Relaxed structures: Im-3m Li(100) on P6222 NbSi2(0001)

5 cells of Li(100) on 3 of NbSi2(0001), with [01-1] along [11-20]; the film is strained by +1.2% and −2.6% in the plane and +1.7% along its normal. The learned potential PET-MAD placed the film on the substrate, for up to three pairs of terminations. DFT then relaxed up to 6 Å on each side of the interface, with the rest of the substrate held and the rest of the film rigid, and the same atoms of each slab alone.

The interface (Li35Nb18Si36), relaxed in r2SCAN+rVV10:
89
Lattice="4.7846 0 0 -2.3923 12.4306 0 0 0 35.84" pbc="T T F"
Nb 2.393 0.003 6.62
Si -0.061 1.371 6.56
Si 2.446 2.779 6.558
Nb 0.001 4.147 6.62
Si 2.331 5.514 6.56
Si 0.054 6.922 6.558
Nb 2.393 8.29 6.62
Si -0.061 9.658 6.56
Si 2.447 11.066 6.558
Si 3.638 0.658 8.741
Si 3.531 3.492 8.738
Si 1.246 4.801 8.741
Si 1.138 7.636 8.738
Si -1.146 8.945 8.741
Si -1.254 11.779 8.738
Nb 1.192 2.074 8.756
Nb 3.585 6.218 8.756
Nb 1.192 10.362 8.756
Si 1.148 0.657 10.925
Nb 3.589 2.074 10.923
Si 1.248 3.491 10.927
Si 3.54 4.801 10.925
Nb 1.196 6.218 10.923
Si -1.144 7.635 10.927
Si 1.147 8.944 10.925
Nb -1.196 10.361 10.923
Si 1.248 11.778 10.927
Nb 2.389 0.002 13.125
Si -0.008 1.32 13.118
Si 2.407 2.83 13.119
Nb 0.006 4.148 13.124
Si 2.385 5.465 13.123
Si 0.008 6.968 13.118
Nb 2.391 8.288 13.122
Si -0.013 9.606 13.125
Si 2.4 11.109 13.125
Si 3.656 0.658 15.322
Nb 1.203 2.073 15.289
Si 3.535 3.502 15.335
Si 1.269 4.792 15.337
Nb -1.188 6.217 15.298
Si 1.138 7.634 15.327
Si -1.14 8.934 15.341
Nb 1.193 10.356 15.303
Si -1.263 11.786 15.337
Nb 3.598 2.066 17.424
Nb 1.227 6.221 17.435
Nb -1.333 10.361 17.435
Si 1.066 8.937 17.54
Si 1.015 11.781 17.538
Si 1.27 0.754 17.592
Si 1.17 3.433 17.556
Si 3.643 4.863 17.558
Si -1.135 7.564 17.59
Li -2.256 12.13 19.436
Li 2.605 3.702 19.506
Li 2.558 8.632 19.478
Li 0.223 4.628 19.571
Li 0.641 10.373 19.604
Li 0.514 2.18 19.837
Li 2.921 6.138 19.846
Li 2.615 0.559 19.865
Li 0.239 7.765 19.852
Li -1.513 10.406 21.239
Li 3.187 2.945 22.106
Li 0.817 5.431 22.125
Li 0.675 0.585 22.351
Li 3.084 7.773 22.357
Li 0.839 10.383 22.5
Li 3.146 0.448 24.187
Li 0.753 2.934 24.187
Li 3.146 5.42 24.187
Li 0.753 7.906 24.187
Li -1.639 10.392 24.187
Li 0.75 0.451 25.899
Li 3.143 2.937 25.899
Li 0.75 5.423 25.899
Li 3.143 7.909 25.899
Li 0.75 10.395 25.899
Li 3.142 0.456 27.61
Li 0.749 2.942 27.61
Li 3.142 5.428 27.61
Li 0.749 7.914 27.61
Li -1.643 10.4 27.61
Li 0.746 0.459 29.486
Li 3.139 2.945 29.486
Li 0.746 5.431 29.486
Li 3.139 7.917 29.486
Li 0.746 10.403 29.486

The strained slab of Im-3m Li(100) alone (Li35), relaxed in r2SCAN+rVV10:
35
Lattice="4.7846 0 0 -2.3923 12.4306 0 0 0 24" pbc="T T F"
Li 0.689 0.445 6.557
Li 3.081 2.929 6.556
Li 0.689 5.418 6.554
Li 3.082 7.903 6.551
Li 0.689 10.391 6.552
Li 3.082 0.44 8.424
Li 0.69 2.931 8.423
Li 3.082 5.417 8.422
Li 0.691 7.904 8.422
Li -1.702 10.384 8.424
Li 0.691 0.441 10.186
Li 3.084 2.926 10.185
Li 0.691 5.414 10.187
Li 3.083 7.897 10.189
Li 0.692 10.385 10.189
Li 3.085 0.438 11.981
Li 0.693 2.925 11.981
Li 3.085 5.411 11.981
Li 0.692 7.897 11.981
Li -1.7 10.383 11.981
Li 0.689 0.442 13.693
Li 3.082 2.928 13.693
Li 0.689 5.414 13.693
Li 3.082 7.9 13.693
Li 0.689 10.386 13.693
Li 3.081 0.447 15.404
Li 0.689 2.933 15.404
Li 3.081 5.419 15.404
Li 0.689 7.905 15.404
Li -1.704 10.391 15.404
Li 0.685 0.45 17.28
Li 3.078 2.936 17.28
Li 0.685 5.422 17.28
Li 3.078 7.908 17.28
Li 0.685 10.394 17.28
